Relaxed point defects in AgBa3SbO6 (R-3c)

Each is one defect in a periodic cell, named by the atoms that it adds and removes. Nearby atoms may have rearranged, and its site needn't be the most stable one. Unless it was free, the lattice is the bulk crystal's, which may come from another functional.

Sb in place of one Ba atom (Ag6Ba17O36Sb7, charge +3), loosely relaxed in r2SCAN:
66
Lattice="5.1048 -8.8418 0 -5.1048 -8.8418 0 0 0 -12.3135" pbc="T T T"
Sb 0.005 -0.026 -12.311
O 1.563 -11.828 -11.473
O -1.021 -12.936 -11.415
Ba 1.805 -8.911 -11.26
Ag -0.08 -6.041 -11.294
Ba 1.637 -2.947 -11.326
Ba 1.614 -14.732 -11.234
O -0.714 -9.986 -11.226
O 4.328 -7.499 -11.091
O -0.701 -1.479 -11.148
O -3.256 -8.852 -10.972
Sb -0.004 -11.694 -10.256
Sb -1.753 -9.178 -9.639
O 0.881 -7.194 -9.402
O 0.689 -4.315 -9.28
Ba 3.331 -11.865 -9.208
O -1.772 -11.176 -9.206
O -1.624 -5.836 -9.245
Ba 3.348 -5.821 -9.233
Ag -0.005 -0.031 -9.193
O 0.526 -13.209 -9.089
O 0.964 -10.456 -9.058
Sb 0.059 -5.854 -8.196
O -3.48 -8.981 -7.37
O -0.706 -16.207 -7.331
O 4.156 -10.205 -7.334
Ba 1.743 -8.703 -7.183
Ba -3.384 -6.102 -7.227
Ag 0.257 -11.822 -7.145
O 1.714 -5.791 -7.108
Ba 1.615 -2.922 -7.141
O -0.667 -7.162 -6.732
O -0.764 -4.588 -6.739
Sb -0.004 -0.01 -6.165
O 0.958 -13.158 -5.281
O -1.607 -11.941 -5.257
O 0.714 -10.323 -5.266
Ba -1.792 -9.123 -5.23
Ba -1.588 -14.749 -5.145
Ba 3.284 -11.541 -5.126
Ag -0.569 -5.878 -5.14
O 3.475 -8.715 -4.998
O -4.149 -7.536 -4.981
O 0.704 -1.499 -4.989
Sb 0.023 -11.816 -4.1
O -0.778 -7.192 -3.536
O -0.641 -4.582 -3.521
O 1.736 -6.035 -3.156
Ba 1.696 -14.658 -3.104
Ba -3.284 -11.922 -3.099
Ba 1.604 -8.871 -3.107
Ag 0.018 -0.055 -3.098
O -0.671 -13.299 -2.918
O 1.667 -11.697 -2.928
O -0.897 -10.471 -2.896
Sb 0.073 -5.932 -2.105
O 3.511 -8.931 -1.17
Ag 0.005 -11.878 -1.06
O -4.146 -10.201 -1.124
Ba -1.782 -8.729 -1.108
O -1.623 -5.807 -1.057
Ba -1.591 -2.954 -1.051
O 0.828 -16.236 -1.037
Ba 3.38 -6.011 -1.026
O 0.648 -7.436 -0.943
O 0.84 -4.536 -0.942

Sb in place of one Ba atom (Ag6Ba17O36Sb7, charge +1), loosely relaxed in r2SCAN:
66
Lattice="5.1048 -8.8418 0 -5.1048 -8.8418 0 0 0 -12.3135" pbc="T T T"
O 1.531 -11.821 -11.489
O -1.038 -12.927 -11.398
Ba 1.599 -14.712 -11.25
Ag -0.038 -5.969 -11.284
Ba 1.643 -2.925 -11.335
O -0.722 -9.978 -11.192
Ba 1.8 -8.901 -11.247
O -0.701 -1.459 -11.159
O 4.305 -7.483 -11.113
O -3.285 -8.841 -10.941
Sb -0.008 -11.685 -10.241
Sb -1.776 -9.151 -9.605
O 0.987 -7.208 -9.386
O -1.629 -5.941 -9.414
O 0.743 -4.401 -9.386
O -1.771 -11.175 -9.175
Ag 5.053 -8.85 -9.196
Ba 3.318 -5.801 -9.214
Ba -1.758 -3.065 -9.225
O 0.532 -13.206 -9.082
O 0.988 -10.472 -9.049
Sb -0.002 -5.895 -8.227
O -3.483 -8.993 -7.365
O -0.703 -16.198 -7.324
O 4.152 -10.195 -7.343
Ba 1.701 -8.714 -7.18
Ba -3.281 -6.114 -7.223
Ba 1.542 -2.951 -7.165
Ag 0.128 -11.859 -7.138
O 1.652 -5.739 -7.059
O -0.927 -4.51 -7.079
O -0.694 -7.31 -6.992
Sb 5.093 -8.86 -6.167
O 0.948 -13.175 -5.27
O -1.608 -11.935 -5.289
O 0.709 -10.331 -5.257
Ba 3.324 -11.683 -5.155
Ba -1.747 -9.006 -5.218
Ba -1.557 -14.754 -5.146
Ag -0.004 -5.912 -5.147
O 3.468 -8.723 -4.994
O -4.159 -7.54 -4.978
O 0.696 -1.512 -5.001
Sb 0.015 -11.822 -4.1
O -0.919 -7.281 -3.209
O 1.653 -6.05 -3.221
O -0.695 -4.435 -3.242
Ba 1.558 -8.853 -3.1
Ba -3.303 -5.804 -3.111
Ba 1.783 -3.092 -3.109
Ag 0.01 -0.028 -3.106
O -0.683 -13.318 -2.932
O 1.653 -11.693 -2.934
O -0.912 -10.5 -2.883
Sb 0.01 -5.909 -2.065
O 3.515 -8.911 -1.191
Ag -0.014 -11.862 -1.058
O -4.139 -10.185 -1.132
Ba -1.751 -8.71 -1.078
Ba -1.578 -2.956 -1.067
O -4.264 -7.388 -1.043
Ba 3.335 -6.015 -1.045
O 0.722 -7.378 -0.875
O -1.627 -5.747 -0.885
O 0.952 -4.557 -0.921
Sb 0.004 -0.013 -0.01

One O vacancy (Ag16Ba48O95Sb16, charge +2), loosely relaxed in r2SCAN:
175
Lattice="10.2096 5.8945 8.209 -10.2096 5.8945 8.209 0 -11.7891 8.209" pbc="T T T"
Ag -0.115 0.116 3.072
Sb 0.005 -5.883 4.102
Sb -5.068 2.923 4.107
O -0.953 -1.182 4.919
O 1.463 0.074 4.902
Ba 1.614 -3.01 5.105
Ba -3.461 0.051 5.122
Ba 1.866 2.915 5.136
O -3.363 2.99 5.238
O -0.922 -4.503 5.26
O 4.391 1.466 5.27
Sb 0.041 -0.117 6.257
O 3.47 -3.071 7.027
O -4.398 -1.472 7.04
O 0.929 4.544 7.04
Ag 0.019 -5.898 7.181
Ba -1.81 -2.897 7.182
Ba 3.407 -0.115 7.184
O -1.654 0.229 7.18
O 0.814 1.421 7.203
Ag -5.104 2.928 7.19
Ag 5.128 2.968 7.18
O 0.736 -1.535 7.346
Ba -1.59 3.016 7.259
Sb -10.183 5.875 8.226
O -0.943 -7.244 9.072
O 1.643 -6.043 9.108
O -0.691 -4.42 9.079
O -6.024 1.596 9.102
O 4.149 1.592 9.066
O -3.462 2.811 9.081
O 6.734 2.797 9.086
O -5.79 4.439 9.094
O 4.396 4.42 9.088
Ba 1.575 -8.841 9.236
Ba -3.351 -5.759 9.222
Ba -3.574 -0.002 9.247
Ba 6.681 -0.014 9.237
Ba -8.415 3.065 9.223
Ba 6.871 5.742 9.227
Ba -3.326 5.8 9.249
Ba 1.812 -3.108 9.275
Ag -0.018 0.048 9.29
Ba 1.777 3.107 9.252
O 4.403 -4.423 9.376
O -3.457 -2.819 9.36
O -6.027 -1.597 9.382
O 4.171 -1.588 9.359
O -0.709 4.42 9.377
O 9.537 4.389 9.391
O -8.547 6.013 9.383
O 1.64 6.022 9.383
O -0.889 -10.485 9.5
Sb 0.002 -5.906 10.26
Sb 5.095 2.93 10.251
Sb -5.099 2.957 10.264
O 3.481 -8.961 11.144
O -4.363 -7.384 11.143
O 0.932 -1.353 11.121
O -1.63 -0.137 11.111
O 8.583 -0.119 11.143
O -9.492 1.492 11.143
O 0.696 1.478 11.117
O -4.168 7.492 11.141
O 6.045 7.461 11.133
Ba -1.858 -8.628 11.168
Ba 8.433 2.8 11.248
Ba 3.361 -6.006 11.28
Ag -5.101 -2.96 11.291
Ba -1.549 -2.957 11.289
Ag 5.124 -2.94 11.286
Ba -6.871 0.107 11.286
Ba 3.331 0.118 11.286
Ba -1.78 2.827 11.306
Ba -6.641 5.913 11.256
Ag -0.005 5.902 11.293
Ba 3.53 5.895 11.278
O 0.658 -7.421 11.442
O -1.645 -5.774 11.41
O 0.934 -4.575 11.444
O 5.796 1.445 11.415
O -4.4 1.47 11.428
O -6.736 3.104 11.44
O 3.461 3.074 11.419
O -4.164 4.305 11.429
O 6.031 4.266 11.432
Sb 0.002 -0.008 12.308
O -6.035 -4.307 13.199
O 4.186 -4.298 13.19
O -3.466 -3.094 13.19
O 6.759 -3.084 13.201
O -5.803 -1.47 13.191
O 4.414 -1.469 13.188
O -0.928 4.545 13.196
O 1.643 5.753 13.194
O -0.688 7.379 13.195
Ba -3.549 -5.888 13.345
Ag -0.014 -5.887 13.342
Ba 6.678 -5.891 13.344
Ba -8.43 -2.824 13.343
Ba 1.778 -2.822 13.343
Ba -3.325 -0.13 13.34
Ba 6.879 -0.146 13.327
Ba 1.551 2.939 13.342
Ag 5.07 2.886 13.332
Ag -5.067 2.953 13.338
Ba -3.307 6.031 13.336
Ba 1.788 8.709 13.34
O -5.946 -7.511 13.507
O 4.167 -7.498 13.484
O -0.706 -1.486 13.47
O 9.51 -1.457 13.495
O 1.635 0.127 13.472
O -8.568 0.167 13.487
O -0.93 1.345 13.47
O 4.418 7.351 13.494
O -3.467 8.974 13.489
Sb -5.099 -2.952 14.363
Sb 5.117 -2.948 14.363
Sb 0.008 5.893 14.366
O -1.632 -6.025 15.25
O 0.711 -4.406 15.248
O -4.166 1.605 15.241
O 6.046 1.598 15.241
O 3.473 2.807 15.247
O -4.412 4.447 15.241
O 0.944 10.441 15.239
O 8.586 -6.007 15.294
O -9.517 -4.403 15.288
Ba -6.864 -5.773 15.388
Ba 3.337 -5.739 15.398
Ba -1.771 -3.063 15.394
Ba 8.445 -3.089 15.376
Ba -6.637 -0.008 15.393
Ag 0.003 0 15.395
Ba 3.546 -0.009 15.39
Ba -1.763 3.071 15.396
Ba 3.305 5.757 15.405
Ba -1.542 8.839 15.385
O -4.397 -4.43 15.54
O 5.816 -4.431 15.541
O -6.734 -2.814 15.536
O 3.477 -2.816 15.53
O -4.167 -1.595 15.53
O 6.049 -1.602 15.539
O 0.709 4.409 15.538
O -1.627 6.032 15.537
O 0.942 7.243 15.537
Sb 0.009 -5.879 16.419
Sb -5.1 2.948 16.411
Sb 5.1 2.945 16.418
O -0.921 -1.345 17.303
O 1.649 -0.136 17.304
O -0.69 1.484 17.304
Ag 5.093 -2.954 17.435
Ag -5.089 -2.927 17.437
Ba 1.562 -2.936 17.448
Ba -3.309 0.132 17.442
Ag 0.012 5.886 17.441
Ba 1.775 2.808 17.451
O -0.923 -4.537 17.59
O 4.411 1.462 17.589
O -3.469 3.085 17.584
Sb 0.016 0.002 18.477
O 3.498 -3.078 19.368
O -4.39 -1.458 19.358
O 0.94 4.551 19.362
Ba -1.754 -2.808 19.5
Ba 3.341 -0.138 19.5
Ba -1.539 2.947 19.492
O 0.719 -1.484 19.648
O -1.619 0.139 19.652
O 0.951 1.348 19.652
Sb -5.085 -2.946 20.517
Ag 0.007 0.008 21.556

Ba in place of one Ag atom (Ag15Ba49O96Sb16, charge +1), relaxed in r2SCAN:
176
Lattice="10.2096 5.8945 8.209 -10.2096 5.8945 8.209 0 -11.7891 8.209" pbc="T T T"
Ba 0.002 0 3.078
Sb 0.004 -5.887 4.103
Sb -5.099 2.939 4.103
Sb 5.096 2.946 4.103
O -0.935 -1.369 5.073
O 1.65 -0.131 5.074
O -0.716 1.49 5.073
Ba 1.579 -2.99 5.195
Ba -3.378 0.127 5.196
Ba 1.8 2.86 5.195
O -0.933 -4.549 5.286
O 4.407 1.466 5.287
O -3.472 3.083 5.286
Sb 0 -0.003 6.282
O 3.471 -3.088 7.051
O -4.408 -1.463 7.05
O 0.938 4.547 7.051
Ag 0.007 -5.895 7.183
Ba -1.783 -2.842 7.208
Ba 3.351 -0.125 7.208
Ag -5.107 2.942 7.183
Ba -1.568 2.963 7.208
Ag 5.102 2.953 7.183
O 0.709 -1.494 7.392
O -1.647 0.129 7.392
O 0.938 1.359 7.391
Sb 0.003 5.9 8.216
O -0.934 -7.241 9.08
O 1.641 -6.037 9.094
O -0.692 -4.415 9.102
O -6.047 1.596 9.093
O 4.17 1.607 9.103
O -3.476 2.803 9.104
O 6.738 2.809 9.081
O -5.802 4.428 9.078
O 4.407 4.438 9.092
Ba 1.579 -8.799 9.17
Ba -3.334 -5.753 9.229
Ba 6.649 -0.011 9.228
Ba -8.409 3.033 9.17
Ba -3.314 5.763 9.229
Ba 6.831 5.767 9.17
O -0.935 -10.421 9.293
Ba 1.792 -3.081 9.27
Ba -3.564 -0.013 9.27
Ag 0 -0.001 9.301
Ba 1.773 3.091 9.269
O 9.494 4.404 9.293
O -8.559 6.025 9.292
O 4.408 -4.434 9.388
O -3.476 -2.821 9.389
O -6.044 -1.6 9.387
O 4.181 -1.6 9.388
O -0.704 4.419 9.39
O 1.637 6.035 9.386
Sb 0.004 -5.903 10.263
Sb -5.113 2.948 10.263
Sb 5.11 2.954 10.263
O -4.383 -7.366 11.144
O 8.571 -0.114 11.144
O -4.186 7.477 11.145
O 3.444 -9.008 11.154
O 0.935 -1.353 11.163
O -1.638 -0.137 11.163
O -9.52 1.519 11.152
O 0.702 1.484 11.162
O 6.077 7.484 11.154
Ba -1.84 -8.602 11.286
Ba 3.329 -6.023 11.288
Ag -5.103 -2.95 11.288
Ba -1.552 -2.951 11.297
Ag 5.106 -2.945 11.288
Ba -6.88 0.128 11.286
Ba 3.33 0.13 11.296
Ba 8.37 2.706 11.287
Ba -1.778 2.818 11.297
Ba -6.528 5.895 11.286
Ag -0.002 5.894 11.288
Ba 3.552 5.894 11.287
O 0.689 -7.414 11.423
O -1.639 -5.781 11.431
O 0.932 -4.569 11.449
O -4.423 1.477 11.45
O 5.826 1.471 11.432
O -6.765 3.114 11.42
O 3.49 3.093 11.447
O -4.186 4.311 11.43
O 6.077 4.304 11.421
Sb 0 -0.001 12.336
O -6.028 -4.296 13.187
O 4.166 -4.295 13.189
O -3.461 -3.086 13.198
O 6.734 -3.075 13.187
O -5.8 -1.461 13.187
O 4.401 -1.457 13.195
O -0.939 4.539 13.197
O 1.637 5.753 13.189
O -0.705 7.368 13.186
Ba -3.559 -5.885 13.348
Ag -0.002 -5.9 13.346
Ba 6.645 -5.883 13.306
Ba -8.416 -2.814 13.305
Ba 1.774 -2.82 13.349
Ba 6.876 -0.141 13.347
Ba 1.554 2.945 13.35
Ag 5.109 2.947 13.346
Ag -5.107 2.952 13.346
Ba -3.315 6.025 13.347
Ba 1.773 8.697 13.306
Ba -3.327 -0.127 13.35
O -6.039 -7.502 13.473
O 4.162 -7.491 13.481
O -0.701 -1.487 13.496
O 9.518 -1.48 13.472
O -8.568 0.141 13.482
O 1.638 0.136 13.494
O -0.937 1.351 13.494
O 4.407 7.35 13.483
O -3.477 8.984 13.472
Sb -5.098 -2.942 14.359
Sb 5.097 -2.945 14.359
Sb 0.002 5.887 14.359
O -1.631 -6.031 15.248
O 8.563 -6.024 15.183
O -9.5 -4.4 15.183
O 0.704 -4.413 15.249
O -4.171 1.596 15.25
O 6.036 1.6 15.247
O 3.469 2.813 15.25
O -4.405 4.427 15.246
O 0.938 10.43 15.184
Ba -6.858 -5.771 15.366
Ba 3.319 -5.75 15.391
Ba -1.771 -3.07 15.392
Ba 8.427 -3.054 15.367
Ba -6.638 0 15.391
Ag 0 0 15.393
Ba 3.544 0 15.392
Ba -1.772 3.069 15.391
Ba 3.32 5.749 15.392
Ba -1.568 8.826 15.366
O -4.404 -4.427 15.539
O 5.801 -4.432 15.525
O -6.738 -2.806 15.524
O 3.468 -2.813 15.534
O -4.17 -1.596 15.534
O 6.036 -1.6 15.537
O 0.703 4.412 15.536
O -1.632 6.031 15.536
O 0.938 7.241 15.524
Sb -5.099 2.941 16.425
Sb 5.097 2.945 16.425
O -0.936 -1.352 17.291
O 1.639 -0.138 17.291
O -0.701 1.486 17.289
Ag -5.107 -2.952 17.438
Ba 1.554 -2.946 17.436
Ag 5.109 -2.947 17.438
Ba -3.328 0.126 17.435
Ba 1.774 2.819 17.436
Ag -0.002 5.899 17.438
O -0.938 -4.54 17.587
O 4.401 1.457 17.589
O -3.462 3.084 17.587
Sb 0 0 18.449
O 3.491 -3.093 19.337
O -4.423 -1.478 19.335
O 0.933 4.568 19.335
Ba -1.779 -2.82 19.486
Ba 3.331 -0.131 19.487
Ba -1.552 2.95 19.486
O 0.702 -1.485 19.623
O -1.638 0.137 19.621
O 0.936 1.352 19.621
Ag 0 0.001 21.484
Sb 0 0.002 24.502
